Relaxed structures: Hf4RhIn

In Hf4RhIn, every In atom was replaced by Zn, Ga or Cd. Each began in the structure of Hf4RhIn, and the atoms and the lattice relaxed within its symmetry.

Hf4RhIn (P4/mmm), relaxed in PBEsol (our DFT code):
{"group": "P4/mmm", "cell": {"a": 3.231, "c": 11.421}, "sites": [["Hf", "2g", 0, 0, 0.3195], ["Hf", "2h", 0.5, 0.5, 0.1428], ["In", "1d", 0.5, 0.5, 0.5], ["Rh", "1a", 0, 0, 0]]}

Hf4RhIn (P4/mmm), relaxed in SG4 (VASP):
{"group": "P4/mmm", "cell": {"a": 3.23, "c": 11.442}, "sites": [["Hf", "2g", 0, 0, 0.3194], ["Hf", "2h", 0.5, 0.5, 0.1425], ["In", "1d", 0.5, 0.5, 0.5], ["Rh", "1a", 0, 0, 0]]}

Hf4RhIn (P4/mmm), relaxed in LDA (GPAW):
{"group": "P4/mmm", "cell": {"a": 3.213, "c": 11.207}, "sites": [["Hf", "2g", 0, 0, 0.3207], ["Hf", "2h", 0.5, 0.5, 0.1434], ["In", "1d", 0.5, 0.5, 0.5], ["Rh", "1a", 0, 0, 0]]}

Hf4RhIn (P4/mmm), relaxed in TPSS (VASP):
{"group": "P4/mmm", "cell": {"a": 3.249, "c": 11.444}, "sites": [["Hf", "2g", 0, 0, 0.3198], ["Hf", "2h", 0.5, 0.5, 0.1433], ["In", "1d", 0.5, 0.5, 0.5], ["Rh", "1a", 0, 0, 0]]}

Hf4RhIn (P4/mmm), relaxed in HSE06 (our DFT code):
{"group": "P4/mmm", "cell": {"a": 3.242, "c": 11.707}, "sites": [["Hf", "2g", 0, 0, 0.3193], ["Hf", "2h", 0.5, 0.5, 0.1429], ["In", "1d", 0.5, 0.5, 0.5], ["Rh", "1a", 0, 0, 0]]}

Hf4RhIn (P4/mmm), relaxed in rev-vdW-DF2 (CP2K):
{"group": "P4/mmm", "cell": {"a": 3.26, "c": 11.553}, "sites": [["Hf", "2g", 0, 0, 0.3185], ["Hf", "2h", 0.5, 0.5, 0.1423], ["In", "1d", 0.5, 0.5, 0.5], ["Rh", "1a", 0, 0, 0]]}

Hf4RhZn (P4/mmm), relaxed in SG4 (VASP):
{"group": "P4/mmm", "cell": {"a": 3.226, "c": 10.746}, "sites": [["Hf", "2g", 0, 0, 0.3373], ["Hf", "2h", 0.5, 0.5, 0.1512], ["Rh", "1a", 0, 0, 0], ["Zn", "1d", 0.5, 0.5, 0.5]]}

Hf4RhZn (P4/mmm), relaxed in TPSS (VASP):
{"group": "P4/mmm", "cell": {"a": 3.243, "c": 10.756}, "sites": [["Hf", "2g", 0, 0, 0.3379], ["Hf", "2h", 0.5, 0.5, 0.1519], ["Rh", "1a", 0, 0, 0], ["Zn", "1d", 0.5, 0.5, 0.5]]}

Hf4RhZn (P4/mmm), relaxed in HSE06 (our DFT code):
{"group": "P4/mmm", "cell": {"a": 3.247, "c": 11.01}, "sites": [["Hf", "2g", 0, 0, 0.3357], ["Hf", "2h", 0.5, 0.5, 0.151], ["Rh", "1a", 0, 0, 0], ["Zn", "1d", 0.5, 0.5, 0.5]]}

Hf4RhGa (P4/mmm), relaxed in PBEsol (our DFT code):
{"group": "P4/mmm", "cell": {"a": 3.251, "c": 10.623}, "sites": [["Ga", "1d", 0.5, 0.5, 0.5], ["Hf", "2g", 0, 0, 0.3384], ["Hf", "2h", 0.5, 0.5, 0.1525], ["Rh", "1a", 0, 0, 0]]}

Hf4RhGa (P4/mmm), relaxed in SG4 (VASP):
{"group": "P4/mmm", "cell": {"a": 3.249, "c": 10.647}, "sites": [["Ga", "1d", 0.5, 0.5, 0.5], ["Hf", "2g", 0, 0, 0.3382], ["Hf", "2h", 0.5, 0.5, 0.1521], ["Rh", "1a", 0, 0, 0]]}

Hf4RhGa (P4/mmm), relaxed in TPSS (VASP):
{"group": "P4/mmm", "cell": {"a": 3.268, "c": 10.651}, "sites": [["Ga", "1d", 0.5, 0.5, 0.5], ["Hf", "2g", 0, 0, 0.3388], ["Hf", "2h", 0.5, 0.5, 0.1529], ["Rh", "1a", 0, 0, 0]]}

Hf4RhGa (P4/mmm), relaxed in HSE06 (our DFT code):
{"group": "P4/mmm", "cell": {"a": 3.264, "c": 10.9}, "sites": [["Ga", "1d", 0.5, 0.5, 0.5], ["Hf", "2g", 0, 0, 0.3366], ["Hf", "2h", 0.5, 0.5, 0.1527], ["Rh", "1a", 0, 0, 0]]}

Hf4RhCd (P4/mmm), relaxed in PBEsol (our DFT code):
{"group": "P4/mmm", "cell": {"a": 3.225, "c": 11.345}, "sites": [["Cd", "1d", 0.5, 0.5, 0.5], ["Hf", "2g", 0, 0, 0.3205], ["Hf", "2h", 0.5, 0.5, 0.1438], ["Rh", "1a", 0, 0, 0]]}

Hf4RhCd (P4/mmm), relaxed in SG4 (VASP):
{"group": "P4/mmm", "cell": {"a": 3.222, "c": 11.377}, "sites": [["Cd", "1d", 0.5, 0.5, 0.5], ["Hf", "2g", 0, 0, 0.3202], ["Hf", "2h", 0.5, 0.5, 0.1434], ["Rh", "1a", 0, 0, 0]]}

Hf4RhCd (P4/mmm), relaxed in LDA (GPAW):
{"group": "P4/mmm", "cell": {"a": 3.201, "c": 11.163}, "sites": [["Cd", "1d", 0.5, 0.5, 0.5], ["Hf", "2g", 0, 0, 0.3219], ["Hf", "2h", 0.5, 0.5, 0.1447], ["Rh", "1a", 0, 0, 0]]}

Hf4RhCd (P4/mmm), relaxed in TPSS (VASP):
{"group": "P4/mmm", "cell": {"a": 3.239, "c": 11.416}, "sites": [["Cd", "1d", 0.5, 0.5, 0.5], ["Hf", "2g", 0, 0, 0.3202], ["Hf", "2h", 0.5, 0.5, 0.1439], ["Rh", "1a", 0, 0, 0]]}

Hf4RhCd (P4/mmm), relaxed in HSE06 (our DFT code):
{"group": "P4/mmm", "cell": {"a": 3.25, "c": 11.575}, "sites": [["Cd", "1d", 0.5, 0.5, 0.5], ["Hf", "2g", 0, 0, 0.3191], ["Hf", "2h", 0.5, 0.5, 0.1435], ["Rh", "1a", 0, 0, 0]]}

Hf4RhCd (P4/mmm), relaxed in rev-vdW-DF2 (CP2K):
{"group": "P4/mmm", "cell": {"a": 3.244, "c": 11.566}, "sites": [["Cd", "1d", 0.5, 0.5, 0.5], ["Hf", "2g", 0, 0, 0.3181], ["Hf", "2h", 0.5, 0.5, 0.1428], ["Rh", "1a", 0, 0, 0]]}

Hf4RhCd (P4/mmm), held on the lattice of Hf4RhIn, relaxed in r2SCAN (our DFT code):
{"group": "P4/mmm", "cell": {"a": 3.253, "c": 11.542}, "sites": [["Cd", "1d", 0.5, 0.5, 0.5], ["Hf", "2g", 0, 0, 0.3194], ["Hf", "2h", 0.5, 0.5, 0.143], ["Rh", "1a", 0, 0, 0]]}

Hf4RhCd (P4/mmm), held on the lattice of Hf4RhIn, relaxed in PBEsol (our DFT code):
{"group": "P4/mmm", "cell": {"a": 3.231, "c": 11.417}, "sites": [["Cd", "1d", 0.5, 0.5, 0.5], ["Hf", "2g", 0, 0, 0.3198], ["Hf", "2h", 0.5, 0.5, 0.1433], ["Rh", "1a", 0, 0, 0]]}

Hf4RhCd (P4/mmm), held on the lattice of Hf4RhIn, relaxed in SG4 (VASP):
{"group": "P4/mmm", "cell": {"a": 3.229, "c": 11.447}, "sites": [["Cd", "1d", 0.5, 0.5, 0.5], ["Hf", "2g", 0, 0, 0.3194], ["Hf", "2h", 0.5, 0.5, 0.1429], ["Rh", "1a", 0, 0, 0]]}

Hf4RhCd (P4/mmm), held on the lattice of Hf4RhIn, relaxed in TPSS (VASP):
{"group": "P4/mmm", "cell": {"a": 3.249, "c": 11.448}, "sites": [["Cd", "1d", 0.5, 0.5, 0.5], ["Hf", "2g", 0, 0, 0.3197], ["Hf", "2h", 0.5, 0.5, 0.1436], ["Rh", "1a", 0, 0, 0]]}

Hf4RhCd (P4/mmm), held on the lattice of Hf4RhIn, relaxed in HSE06 (our DFT code):
{"group": "P4/mmm", "cell": {"a": 3.242, "c": 11.707}, "sites": [["Cd", "1d", 0.5, 0.5, 0.5], ["Hf", "2g", 0, 0, 0.3181], ["Hf", "2h", 0.5, 0.5, 0.1429], ["Rh", "1a", 0, 0, 0]]}
